Relaxed point defects in RbNaMg3O4 (Cm)

Each is one defect in a periodic cell, named by the atoms that it adds and removes. Nearby atoms may have rearranged, and its site needn't be the most stable one. Unless it was free, the lattice is the bulk crystal's, which may come from another functional.

One Mg vacancy (Mg23Na8O32Rb8, net moment 2 μB), relaxed in r2SCAN:
71
Lattice="-5.7627 -6.9596 6.0261 0 -13.9192 0 11.884 13.9192 -0.0183" pbc="T T T"
Rb 0.008 0 0.01
Mg 2.606 -8.638 1.105
Mg 2.606 -5.281 1.105
O 3.648 -3.493 1.137
O 9.537 -1.765 1.146
O 9.537 1.765 1.146
O 3.648 3.493 1.137
O 9.558 5.232 1.12
O 9.558 8.687 1.12
Mg 8.509 -3.512 1.155
Mg 2.617 -1.758 1.2
O 3.611 0 1.161
Mg 8.541 0 1.17
Mg 2.617 1.758 1.2
Mg 8.509 3.512 1.155
Mg 8.514 6.96 1.168
O 3.519 -6.96 1.498
O 0.859 -8.704 1.998
O 0.859 -5.216 1.998
O 6.794 -3.496 2.023
O 6.798 0 2.003
O 6.794 3.496 2.023
O 0.871 -12.16 2.067
O 0.871 -1.76 2.067
O 6.798 6.96 2.071
Mg -1.023 -12.092 2.653
Mg -1.008 -8.664 2.657
Mg -1.008 -5.255 2.657
Mg 4.929 -3.493 2.694
Mg -1.023 -1.827 2.653
Mg 4.93 0 2.666
Mg 4.929 3.493 2.694
Mg 4.928 -6.96 2.821
Na 1.422 -6.96 3.245
Na 7.223 -1.728 3.305
Na 1.354 0 3.311
Na 7.223 1.728 3.305
Na 1.25 -10.404 3.353
Na 7.193 -5.208 3.367
Na 1.25 -3.515 3.353
Na 7.193 5.208 3.367
O -0.989 -13.919 3.489
O -1.165 -10.4 3.686
O -1.147 -6.96 3.702
O -1.165 -3.52 3.686
O 4.75 -1.733 3.662
O 4.75 1.733 3.662
O 4.868 -5.187 3.798
O 4.868 5.187 3.798
Mg -2.518 -10.373 5.077
Mg 3.438 -8.714 5.092
Mg -2.504 -6.96 5.093
Mg 3.438 -5.206 5.092
Mg -2.518 -3.546 5.077
Mg 3.409 -1.728 5.066
Mg 3.409 1.728 5.066
O -3.592 -15.868 5.226
O -3.592 -11.97 5.226
O 2.503 -10.444 5.197
O -3.435 -8.664 5.244
O 2.546 -6.96 5.206
O -3.435 -5.255 5.244
O 2.503 -3.475 5.197
O 2.473 0 5.213
Rb 6.271 0 5.85
Rb 6.086 -3.481 5.948
Rb 6.086 3.481 5.948
Rb 0.007 -12.274 5.974
Rb 0.187 -8.708 5.973
Rb 0.187 -5.211 5.973
Rb 0.007 -1.645 5.974
